Relaxed structures from a DFT study of Cl substituting for Al at the metastable form of the coincidence interface of NiAl(110) with N-terminated wurtzite AlN(000-1)

They can include metastable forms and reference structures, such as a clean host or a free molecule. Learned potentials proposed many of the starting structures, and made any amorphous part.

A periodic cell (Al97ClN44Ni54), relaxed in r2SCAN with the first 38 atoms held:
196
Lattice="0 8.0993 0 -11.4542 0 0 0.1889 -0.3385 24.4539" pbc="T T T"
N -10.871 3.323 20.532
N -3.589 7.029 20.545
N -6.723 7.764 20.53
N -9.821 0.411 20.607
N -1.492 1.144 20.635
N -4.625 1.876 20.607
N -7.736 2.589 20.554
N -2.55 4.084 20.575
N -5.661 4.83 20.601
N -8.753 5.549 20.598
N -0.423 6.28 20.581
Al -6.376 1.395 21.144
Al -10.5 5.042 21.148
Al -2.197 5.852 21.076
Al -5.342 6.616 21.146
Al -3.248 0.661 21.201
Al -9.485 2.189 21.177
Al -1.157 2.929 21.226
Al -7.391 4.315 21.241
Al -8.442 7.317 21.246
Al -0.1 -0.074 21.276
Al -4.289 3.638 21.269
Ni -6.408 7.71 23.436
Ni -9.312 3.598 23.514
Ni -3.569 7.716 23.55
Ni -0.73 3.635 23.642
Al -10.753 1.602 23.724
Al -7.868 1.613 23.695
Al -4.984 1.639 23.67
Al -2.144 1.629 23.71
Ni -6.478 3.649 23.66
Ni -3.63 3.664 23.713
Al -7.865 5.667 23.731
Al -5.024 5.658 23.745
Ni -9.245 7.667 23.692
Ni -0.677 7.699 23.726
Al -10.72 5.675 23.776
Al -2.141 5.668 23.79
Al -10.911 3.968 1.208
Al -8.074 3.968 1.211
Al -5.209 3.983 1.248
Al -2.334 3.984 1.242
Al -8.02 8.026 1.211
Al -5.207 8.04 1.169
Al -2.36 8.035 1.225
Ni -9.477 1.924 1.26
Ni -0.913 1.946 1.286
Ni -6.618 1.97 1.253
Ni -3.781 1.977 1.281
Ni -9.461 5.998 1.308
Ni -6.631 5.989 1.317
Ni -3.793 6.016 1.289
Ni -0.892 6.005 1.289
Al -10.908 8.022 1.255
Ni -9.496 3.973 3.24
Ni -6.607 8.024 3.243
Al -10.93 1.948 3.267
Al -8.051 1.948 3.261
Al -2.341 1.949 3.277
Al -5.19 1.95 3.27
Ni -6.618 3.979 3.276
Ni -3.763 3.978 3.295
Ni -0.908 3.965 3.263
Al -10.931 5.995 3.295
Al -8.054 5.999 3.305
Al -5.185 6.004 3.305
Al -2.34 6.001 3.293
Ni -9.484 8.021 3.274
Ni -3.775 8.034 3.251
Ni -0.915 8.022 3.272
Ni -6.595 1.945 5.249
Ni -9.51 1.95 5.245
Ni -3.75 1.94 5.29
Ni -0.929 1.948 5.283
Al -10.947 3.977 5.296
Al -8.066 3.973 5.261
Al -5.178 3.968 5.315
Al -2.333 3.968 5.328
Ni -9.516 6.006 5.309
Ni -6.597 5.981 5.313
Ni -3.748 5.983 5.343
Ni -0.926 6.007 5.322
Al -10.934 8.022 5.294
Al -8.043 8.016 5.272
Al -5.178 8.012 5.316
Al -2.347 8.021 5.314
Al -8.057 1.939 7.188
Ni -9.475 -0.101 7.303
Ni -0.91 -0.046 7.328
Al -10.93 1.939 7.26
Al -5.19 1.938 7.291
Ni -9.485 3.966 7.283
Ni -6.639 3.973 7.288
Al -10.946 5.982 7.33
Al -8.051 5.987 7.273
Ni -6.634 7.996 7.329
Ni -3.723 -0.089 7.406
Al -2.345 1.941 7.391
Ni -3.765 3.957 7.39
Ni -0.948 3.956 7.392
Al -5.192 6.007 7.363
Al -2.322 5.987 7.381
Ni -9.422 1.907 9.151
Ni -6.725 1.971 9.164
Ni -9.426 5.937 9.247
Al -10.843 3.916 9.307
Ni -6.736 6.056 9.342
Al -10.775 7.921 9.348
Al -8.05 -0.029 9.413
Al -5.267 -0.033 9.38
Ni -0.575 1.829 9.426
Al -8.113 3.939 9.36
Al -5.375 4.082 9.359
Al -2.412 4.07 9.389
Al -2.174 7.864 9.364
Ni -4.154 2.049 9.484
Ni -0.736 5.87 9.533
Ni -3.848 6.066 9.495
Cl -2.365 1.946 10.776
Ni -3.617 0.01 11.249
Al -10.252 2.051 11.306
Al -5.978 2.158 11.34
Ni -0.829 3.704 11.25
Ni -4.115 4.117 11.317
Ni -6.962 4.539 11.318
Ni -8.233 6.681 11.305
Ni -0.522 7.73 11.312
Al -10.586 5.659 11.386
Al -2.289 5.942 11.428
Al -5.301 6.284 11.403
N -9.558 2.169 13.042
N -6.33 1.493 13.059
N -8.431 7.332 13.125
N -0.142 -0.007 13.158
N -3.279 0.662 13.186
N -1.118 2.983 13.177
N -4.257 3.645 13.208
N -7.398 4.366 13.191
N -10.516 5.199 13.212
N -2.212 5.879 13.297
N -5.343 6.575 13.25
Al -7.784 2.622 13.642
Al -9.833 0.387 13.668
Al -1.522 1.198 13.659
Al -4.572 1.885 13.744
Al -10.875 3.42 13.739
Al -2.518 4.094 13.748
Al -8.74 5.587 13.728
Al -6.707 7.819 13.659
Al -5.659 4.789 13.769
Al -0.469 6.359 13.796
Al -3.596 7.062 13.805
N -9.827 0.405 15.584
N -1.496 1.152 15.6
N -4.617 1.88 15.638
N -7.756 2.597 15.569
N -10.841 3.362 15.636
N -8.765 5.56 15.631
N -6.702 7.791 15.589
N -2.53 4.084 15.662
N -5.659 4.81 15.661
N -0.445 6.305 15.679
N -3.583 7.03 15.697
Al -0.118 -0.02 16.199
Al -3.23 0.702 16.209
Al -6.366 1.435 16.182
Al -9.483 2.151 16.185
Al -1.149 2.898 16.192
Al -4.276 3.635 16.218
Al -7.408 4.355 16.188
Al -10.507 5.119 16.214
Al -2.197 5.841 16.226
Al -5.343 6.583 16.196
Al -8.445 7.327 16.175
N -0.119 -0.009 18.111
N -3.237 0.729 18.118
N -6.365 1.453 18.087
N -9.486 2.173 18.085
N -1.161 2.916 18.098
N -4.29 3.658 18.117
N -7.409 4.383 18.097
N -10.516 5.131 18.114
N -2.195 5.867 18.131
N -5.345 6.603 18.099
N -8.461 7.341 18.083
Al -10.868 3.361 18.644
Al -3.591 7.061 18.64
Al -6.72 7.792 18.64
Al -9.828 0.426 18.693
Al -1.493 1.171 18.713
Al -4.623 1.905 18.687
Al -7.747 2.629 18.657
Al -2.542 4.097 18.674
Al -5.668 4.842 18.685
Al -8.767 5.582 18.682
Al -0.438 6.325 18.67

A periodic cell (Al97ClN44Ni54), relaxed in r2SCAN with the first 38 atoms held:
196
Lattice="0 8.0993 0 -11.4542 0 0 0.1889 -0.3385 24.4539" pbc="T T T"
N -10.871 3.323 20.532
N -3.589 7.029 20.545
N -6.723 7.764 20.53
N -9.821 0.411 20.607
N -1.492 1.144 20.635
N -4.625 1.876 20.607
N -7.736 2.589 20.554
N -2.55 4.084 20.575
N -5.661 4.83 20.601
N -8.753 5.549 20.598
N -0.423 6.28 20.581
Al -6.376 1.395 21.144
Al -10.5 5.042 21.148
Al -2.197 5.852 21.076
Al -5.342 6.616 21.146
Al -3.248 0.661 21.201
Al -9.485 2.189 21.177
Al -1.157 2.929 21.226
Al -7.391 4.315 21.241
Al -8.442 7.317 21.246
Al -0.1 -0.074 21.276
Al -4.289 3.638 21.269
Ni -6.408 7.71 23.436
Ni -9.312 3.598 23.514
Ni -3.569 7.716 23.55
Ni -0.73 3.635 23.642
Al -10.753 1.602 23.724
Al -7.868 1.613 23.695
Al -4.984 1.639 23.67
Al -2.144 1.629 23.71
Ni -6.478 3.649 23.66
Ni -3.63 3.664 23.713
Al -7.865 5.667 23.731
Al -5.024 5.658 23.745
Ni -9.245 7.667 23.692
Ni -0.677 7.699 23.726
Al -10.72 5.675 23.776
Al -2.141 5.668 23.79
Al -10.903 3.961 1.209
Al -8.066 3.959 1.214
Al -5.205 3.974 1.25
Al -2.33 3.975 1.24
Al -8.011 8.02 1.206
Al -5.202 8.033 1.166
Al -2.355 8.029 1.219
Ni -9.469 1.916 1.26
Ni -0.907 1.94 1.286
Ni -6.611 1.962 1.253
Ni -3.778 1.967 1.28
Ni -9.451 5.99 1.301
Ni -6.625 5.98 1.306
Ni -3.79 6.006 1.281
Ni -0.887 5.998 1.285
Al -10.901 8.016 1.253
Ni -9.479 3.958 3.246
Ni -6.593 8.009 3.233
Ni -3.767 8.011 3.237
Al -10.917 1.932 3.263
Al -8.035 1.933 3.268
Al -5.178 1.935 3.277
Al -2.335 1.933 3.276
Ni -6.603 3.963 3.285
Ni -3.754 3.961 3.294
Ni -0.9 3.95 3.261
Al -10.917 5.978 3.282
Al -8.037 5.981 3.301
Al -5.173 5.986 3.297
Al -2.335 5.983 3.287
Ni -9.46 8.007 3.262
Ni -0.913 8.005 3.261
Ni -9.498 1.926 5.253
Ni -6.57 1.923 5.275
Ni -3.727 1.923 5.303
Ni -0.917 1.916 5.281
Al -10.928 3.946 5.288
Al -8.041 3.944 5.27
Al -5.159 3.946 5.324
Al -2.316 3.946 5.323
Ni -9.499 5.977 5.293
Ni -6.565 5.959 5.305
Ni -3.739 5.965 5.338
Ni -0.912 5.976 5.302
Al -10.918 7.994 5.254
Al -8.022 7.99 5.262
Al -5.157 7.991 5.303
Al -2.337 7.993 5.306
Al -8.034 1.894 7.196
Al -8.035 5.947 7.24
Al -10.933 1.898 7.274
Al -5.142 1.882 7.319
Ni -9.468 3.917 7.287
Ni -6.602 3.923 7.309
Al -10.926 5.931 7.318
Ni -9.503 7.961 7.255
Ni -6.612 7.967 7.28
Ni -0.855 7.986 7.271
Al -2.308 1.898 7.386
Ni -3.738 3.949 7.373
Ni -0.906 3.91 7.365
Al -2.29 5.948 7.387
Al -5.169 6.003 7.416
Ni -3.705 7.978 7.358
Ni -9.429 1.833 9.136
Ni -6.703 1.889 9.165
Ni -9.414 5.853 9.23
Al -10.833 3.844 9.314
Al -5.272 3.989 9.347
Ni -6.792 5.901 9.289
Al -10.794 7.9 9.344
Al -2.155 7.928 9.297
Al -8.073 7.963 9.251
Ni -3.743 1.923 9.413
Al -8.082 3.82 9.36
Al -2.34 3.884 9.409
Ni -0.761 1.832 9.454
Ni -0.73 5.837 9.511
Ni -3.685 5.949 9.46
Cl -5.459 0.431 10.503
Ni -3.403 -0.123 11.192
Ni -0.802 3.764 11.227
Ni -0.64 -0.097 11.278
Al -10.368 1.913 11.272
Ni -3.986 3.842 11.282
Ni -7.068 4.648 11.334
Al -10.589 5.758 11.34
Al -5.225 6.158 11.3
Ni -8.336 6.755 11.266
Al -2.221 5.894 11.412
Al -2.347 1.983 11.518
Al -6.053 2.479 11.482
N -9.612 2.156 13.019
N -3.203 0.78 13.097
N -6.364 1.566 13.116
N -1.246 2.892 13.107
N -8.447 7.343 13.112
N -0.146 -0.04 13.211
N -4.287 3.675 13.243
N -7.427 4.381 13.209
N -10.564 5.181 13.158
N -5.328 6.607 13.153
N -2.204 5.871 13.298
Al -6.715 7.843 13.615
Al -9.843 0.386 13.677
Al -7.846 2.642 13.672
Al -10.924 3.397 13.669
Al -8.776 5.595 13.702
Al -3.581 7.097 13.717
Al -1.457 1.125 13.811
Al -4.606 1.923 13.768
Al -2.566 4.117 13.773
Al -5.684 4.838 13.76
Al -0.474 6.341 13.806
N -9.835 0.409 15.592
N -4.621 1.881 15.644
N -7.789 2.613 15.585
N -10.888 3.36 15.582
N -5.671 4.832 15.649
N -8.794 5.566 15.611
N -3.589 7.065 15.629
N -6.71 7.795 15.557
N -1.5 1.151 15.671
N -2.541 4.09 15.668
N -0.454 6.303 15.686
Al -0.107 -0.036 16.231
Al -3.25 0.707 16.241
Al -6.389 1.439 16.171
Al -9.513 2.16 16.183
Al -1.165 2.914 16.226
Al -4.295 3.647 16.219
Al -7.425 4.373 16.183
Al -10.524 5.111 16.205
Al -2.213 5.859 16.213
Al -5.346 6.604 16.178
Al -8.451 7.329 16.165
N -0.121 -0.012 18.124
N -3.247 0.731 18.129
N -6.376 1.456 18.076
N -9.502 2.18 18.08
N -1.169 2.923 18.111
N -4.301 3.663 18.112
N -7.416 4.392 18.09
N -10.523 5.126 18.104
N -2.209 5.876 18.117
N -5.344 6.612 18.082
N -8.464 7.343 18.075
Al -6.724 7.796 18.641
Al -9.828 0.429 18.7
Al -1.496 1.172 18.724
Al -4.636 1.911 18.694
Al -7.756 2.636 18.655
Al -10.874 3.365 18.659
Al -2.555 4.106 18.68
Al -5.676 4.851 18.686
Al -8.774 5.586 18.685
Al -0.445 6.321 18.675
Al -3.599 7.064 18.655

A periodic cell (Al97ClN44Ni54), relaxed in r2SCAN with the first 38 atoms held:
196
Lattice="0 8.0993 0 -11.4542 0 0 0.1889 -0.3385 24.4539" pbc="T T T"
N -10.871 3.323 20.532
N -3.589 7.029 20.545
N -6.723 7.764 20.53
N -9.821 0.411 20.607
N -1.492 1.144 20.635
N -4.625 1.876 20.607
N -7.736 2.589 20.554
N -2.55 4.084 20.575
N -5.661 4.83 20.601
N -8.753 5.549 20.598
N -0.423 6.28 20.581
Al -6.376 1.395 21.144
Al -10.5 5.042 21.148
Al -2.197 5.852 21.076
Al -5.342 6.616 21.146
Al -3.248 0.661 21.201
Al -9.485 2.189 21.177
Al -1.157 2.929 21.226
Al -7.391 4.315 21.241
Al -8.442 7.317 21.246
Al -0.1 -0.074 21.276
Al -4.289 3.638 21.269
Ni -6.408 7.71 23.436
Ni -9.312 3.598 23.514
Ni -3.569 7.716 23.55
Ni -0.73 3.635 23.642
Al -10.753 1.602 23.724
Al -7.868 1.613 23.695
Al -4.984 1.639 23.67
Al -2.144 1.629 23.71
Ni -6.478 3.649 23.66
Ni -3.63 3.664 23.713
Al -7.865 5.667 23.731
Al -5.024 5.658 23.745
Ni -9.245 7.667 23.692
Ni -0.677 7.699 23.726
Al -10.72 5.675 23.776
Al -2.141 5.668 23.79
Ni -6.607 1.967 1.25
Al -10.897 3.967 1.206
Al -8.06 3.965 1.212
Al -5.2 3.98 1.249
Al -2.325 3.981 1.237
Al -8.007 8.023 1.208
Al -5.196 8.037 1.168
Al -2.348 8.032 1.218
Ni -9.462 1.921 1.255
Ni -0.9 1.945 1.278
Ni -3.772 1.974 1.275
Ni -9.448 5.995 1.306
Ni -6.62 5.985 1.311
Ni -3.784 6.009 1.285
Ni -0.881 6.004 1.289
Al -10.894 8.02 1.25
Ni -9.466 3.965 3.237
Ni -6.586 8.013 3.237
Ni -3.752 8.025 3.231
Al -10.904 1.944 3.255
Al -8.027 1.94 3.262
Al -5.168 1.943 3.269
Al -2.321 1.945 3.264
Ni -6.594 3.97 3.284
Ni -3.74 3.972 3.289
Ni -0.891 3.963 3.25
Al -10.91 5.988 3.291
Al -8.03 5.991 3.307
Al -5.16 5.997 3.303
Al -2.32 5.995 3.295
Ni -9.459 8.012 3.268
Ni -0.892 8.02 3.26
Ni -9.488 1.939 5.241
Ni -6.558 1.935 5.261
Ni -3.701 1.937 5.281
Ni -0.893 1.939 5.261
Al -10.916 3.97 5.272
Al -8.032 3.968 5.267
Al -5.137 3.963 5.309
Al -2.303 3.965 5.333
Ni -9.494 6.001 5.309
Ni -6.553 5.98 5.315
Ni -0.895 5.993 5.329
Al -10.911 8.012 5.279
Al -8.015 8.01 5.264
Al -5.136 8.006 5.293
Al -2.3 8.008 5.288
Ni -3.71 5.974 5.355
Al -8.026 1.936 7.183
Ni -9.476 -0.094 7.283
Ni -6.569 -0.09 7.284
Ni -0.862 -0.095 7.327
Al -10.922 1.928 7.265
Al -5.101 1.956 7.287
Ni -9.487 3.97 7.262
Ni -6.595 3.957 7.262
Al -8.021 5.986 7.254
Ni -3.652 7.991 7.322
Al -2.267 1.936 7.354
Ni -3.724 3.963 7.385
Ni -0.857 3.96 7.354
Al -5.158 5.948 7.399
Al -10.89 5.981 7.361
Al -2.278 5.97 7.422
Ni -9.437 1.926 9.126
Ni -6.637 1.909 9.094
Al -5.117 -0.069 9.242
Al -8.053 3.919 9.222
Al -8.023 -0.002 9.27
Ni -3.649 1.928 9.334
Al -10.821 3.917 9.338
Ni -9.335 5.955 9.33
Ni -6.736 6.074 9.289
Al -2.205 -0.129 9.385
Ni -0.757 1.868 9.431
Al -2.295 3.964 9.355
Al -10.771 7.966 9.353
Ni -3.804 5.994 9.482
Ni -0.708 5.931 9.55
Cl -5.906 3.234 10.721
Ni -3.713 0.025 11.177
Ni -0.849 3.79 11.229
Ni -3.808 3.946 11.199
Ni -0.607 -0.077 11.287
Al -6.4 0.917 11.331
Al -10.4 1.961 11.273
Ni -7.388 4.846 11.312
Ni -8.083 7.03 11.337
Al -10.546 5.763 11.363
Al -2.306 5.935 11.394
Al -5.426 6.373 11.36
Al -2.354 1.965 11.491
N -9.623 2.164 13.009
N -3.233 0.776 13.079
N -6.412 1.402 13.131
N -1.249 2.899 13.104
N -0.161 -0.024 13.211
N -4.288 3.679 13.181
N -7.455 4.391 13.208
N -10.578 5.195 13.167
N -5.349 6.577 13.248
N -8.478 7.348 13.215
N -2.226 5.903 13.277
Al -7.829 2.625 13.613
Al -9.867 0.407 13.702
Al -4.657 1.932 13.674
Al -10.934 3.406 13.671
Al -2.591 4.129 13.742
Al -8.797 5.583 13.736
Al -3.604 7.102 13.74
Al -1.483 1.136 13.802
Al -5.693 4.796 13.751
Al -0.495 6.354 13.802
Al -6.753 7.754 13.777
N -9.856 0.413 15.612
N -4.645 1.877 15.592
N -7.788 2.6 15.554
N -10.898 3.361 15.581
N -2.549 4.094 15.65
N -5.68 4.809 15.649
N -8.813 5.559 15.639
N -3.599 7.062 15.646
N -1.522 1.153 15.662
N -0.47 6.306 15.683
N -6.726 7.764 15.66
Al -0.13 -0.032 16.234
Al -3.276 0.713 16.227
Al -6.394 1.436 16.175
Al -9.515 2.164 16.177
Al -1.179 2.916 16.215
Al -4.302 3.63 16.199
Al -7.435 4.358 16.176
Al -10.544 5.11 16.211
Al -2.224 5.855 16.215
Al -5.346 6.572 16.202
Al -8.484 7.32 16.201
N -0.134 -0.01 18.127
N -3.259 0.731 18.121
N -6.379 1.457 18.081
N -9.505 2.182 18.077
N -1.176 2.922 18.104
N -4.303 3.654 18.102
N -7.422 4.386 18.088
N -10.536 5.125 18.109
N -2.215 5.872 18.12
N -5.344 6.598 18.099
N -8.481 7.341 18.099
Al -6.729 7.791 18.637
Al -9.839 0.432 18.701
Al -1.508 1.173 18.72
Al -4.641 1.91 18.695
Al -7.76 2.633 18.656
Al -10.882 3.363 18.656
Al -2.561 4.103 18.677
Al -5.679 4.839 18.685
Al -8.783 5.579 18.686
Al -0.453 6.321 18.676
Al -3.602 7.063 18.654

A periodic cell (Al97ClN44Ni54), relaxed in r2SCAN with the first 38 atoms held:
196
Lattice="0 8.0993 0 -11.4542 0 0 0.1889 -0.3385 24.4539" pbc="T T T"
N -10.871 3.323 20.532
N -3.589 7.029 20.545
N -6.723 7.764 20.53
N -9.821 0.411 20.607
N -1.492 1.144 20.635
N -4.625 1.876 20.607
N -7.736 2.589 20.554
N -2.55 4.084 20.575
N -5.661 4.83 20.601
N -8.753 5.549 20.598
N -0.423 6.28 20.581
Al -6.376 1.395 21.144
Al -10.5 5.042 21.148
Al -2.197 5.852 21.076
Al -5.342 6.616 21.146
Al -3.248 0.661 21.201
Al -9.485 2.189 21.177
Al -1.157 2.929 21.226
Al -7.391 4.315 21.241
Al -8.442 7.317 21.246
Al -0.1 -0.074 21.276
Al -4.289 3.638 21.269
Ni -6.408 7.71 23.436
Ni -9.312 3.598 23.514
Ni -3.569 7.716 23.55
Ni -0.73 3.635 23.642
Al -10.753 1.602 23.724
Al -7.868 1.613 23.695
Al -4.984 1.639 23.67
Al -2.144 1.629 23.71
Ni -6.478 3.649 23.66
Ni -3.63 3.664 23.713
Al -7.865 5.667 23.731
Al -5.024 5.658 23.745
Ni -9.245 7.667 23.692
Ni -0.677 7.699 23.726
Al -10.72 5.675 23.776
Al -2.141 5.668 23.79
Al -10.894 3.955 1.207
Al -8.06 3.953 1.216
Al -2.318 3.969 1.242
Al -8.006 8.013 1.212
Al -5.19 8.027 1.173
Al -2.342 8.022 1.225
Ni -9.464 1.91 1.261
Ni -0.895 1.934 1.288
Ni -6.605 1.956 1.255
Ni -3.764 1.964 1.287
Al -5.196 3.967 1.251
Ni -9.448 5.984 1.302
Ni -6.616 5.975 1.312
Ni -3.777 5.999 1.288
Ni -0.878 5.992 1.288
Al -10.895 8.009 1.255
Ni -9.473 3.935 3.247
Ni -6.581 7.989 3.241
Al -10.905 1.915 3.273
Al -8.03 1.911 3.268
Al -5.16 1.914 3.274
Al -2.304 1.918 3.281
Ni -6.596 3.941 3.286
Ni -3.731 3.941 3.295
Ni -0.872 3.937 3.26
Al -10.904 5.961 3.294
Al -8.032 5.963 3.3
Al -5.156 5.968 3.3
Al -2.303 5.967 3.295
Ni -9.467 7.986 3.276
Ni -3.733 7.998 3.252
Ni -0.885 7.99 3.28
Ni -9.498 1.897 5.263
Ni -6.558 1.888 5.257
Ni -3.682 1.896 5.294
Ni -0.881 1.897 5.305
Al -10.896 3.923 5.318
Al -8.035 3.919 5.273
Al -5.143 3.916 5.311
Al -2.278 3.923 5.325
Ni -6.567 5.933 5.297
Ni -3.691 5.932 5.324
Ni -9.486 5.955 5.301
Ni -0.869 5.952 5.337
Al -10.903 7.97 5.307
Al -8.018 7.967 5.262
Al -5.125 7.964 5.292
Al -2.284 7.965 5.334
Al -8.027 1.895 7.185
Al -10.881 1.869 7.324
Al -5.122 1.878 7.276
Ni -9.434 3.894 7.317
Ni -6.588 3.894 7.284
Al -8.012 5.894 7.261
Al -5.12 5.929 7.314
Ni -9.444 7.95 7.291
Ni -6.584 7.95 7.263
Al -2.268 1.863 7.408
Ni -3.7 3.892 7.35
Ni -0.877 3.89 7.383
Al -10.862 5.903 7.375
Al -2.271 5.922 7.419
Ni -0.811 7.94 7.399
Ni -3.667 7.957 7.375
Ni -6.626 1.842 9.121
Ni -9.358 1.797 9.213
Ni -6.603 5.948 9.2
Al -10.808 3.831 9.321
Al -5.266 3.939 9.309
Ni -9.278 5.791 9.312
Al -7.951 7.889 9.276
Al -5.191 7.955 9.29
Ni -3.852 1.899 9.423
Al -2.344 3.867 9.396
Al -10.663 7.826 9.435
Al -2.202 7.928 9.405
Ni -0.71 1.774 9.462
Ni -0.757 5.847 9.512
Ni -3.805 5.946 9.498
Cl -7.934 2.87 10.63
Ni -3.703 -0.084 11.193
Ni -0.846 3.689 11.211
Ni -7.678 5.059 11.217
Al -5.576 1.705 11.255
Ni -3.978 3.775 11.258
Al -5.413 6.105 11.302
Ni -8.845 7.15 11.316
Ni -0.598 7.926 11.3
Al -10.516 1.796 11.361
Al -10.644 5.613 11.359
Al -2.277 5.869 11.391
Al -2.381 1.879 11.482
N -6.305 1.483 13.003
N -9.665 2.163 13.046
N -3.234 0.772 13.099
N -1.266 2.896 13.123
N -7.472 4.447 13.139
N -5.366 6.588 13.137
N -0.188 -0.014 13.244
N -4.316 3.687 13.211
N -10.604 5.185 13.204
N -8.504 7.408 13.186
N -2.243 5.883 13.271
Al -7.824 2.652 13.519
Al -6.739 7.826 13.622
Al -9.892 0.422 13.742
Al -10.95 3.407 13.699
Al -5.734 4.821 13.732
Al -8.81 5.624 13.706
Al -3.621 7.089 13.715
Al -1.498 1.143 13.831
Al -4.621 1.945 13.767
Al -2.595 4.123 13.757
Al -0.512 6.356 13.806
N -7.785 2.612 15.498
N -9.867 0.421 15.636
N -4.644 1.89 15.638
N -10.909 3.368 15.605
N -5.693 4.831 15.629
N -8.817 5.575 15.618
N -3.616 7.068 15.624
N -6.726 7.795 15.559
N -1.533 1.162 15.686
N -2.564 4.099 15.659
N -0.486 6.315 15.69
Al -0.139 -0.026 16.246
Al -3.28 0.71 16.242
Al -6.411 1.445 16.158
Al -9.511 2.177 16.165
Al -1.188 2.924 16.232
Al -4.317 3.656 16.213
Al -7.447 4.367 16.152
Al -10.547 5.123 16.206
Al -2.237 5.864 16.216
Al -5.369 6.599 16.174
Al -8.472 7.334 16.17
N -0.137 -0.006 18.136
N -3.264 0.732 18.13
N -6.389 1.46 18.067
N -9.502 2.189 18.071
N -1.182 2.929 18.116
N -4.313 3.666 18.108
N -7.427 4.389 18.073
N -10.536 5.133 18.106
N -2.223 5.879 18.119
N -5.356 6.61 18.08
N -8.473 7.345 18.079
Al -6.734 7.799 18.639
Al -9.836 0.436 18.693
Al -1.511 1.176 18.725
Al -4.649 1.915 18.691
Al -7.763 2.639 18.655
Al -10.881 3.369 18.653
Al -2.567 4.11 18.681
Al -5.689 4.851 18.681
Al -8.783 5.586 18.678
Al -0.456 6.325 18.677
Al -3.612 7.065 18.655
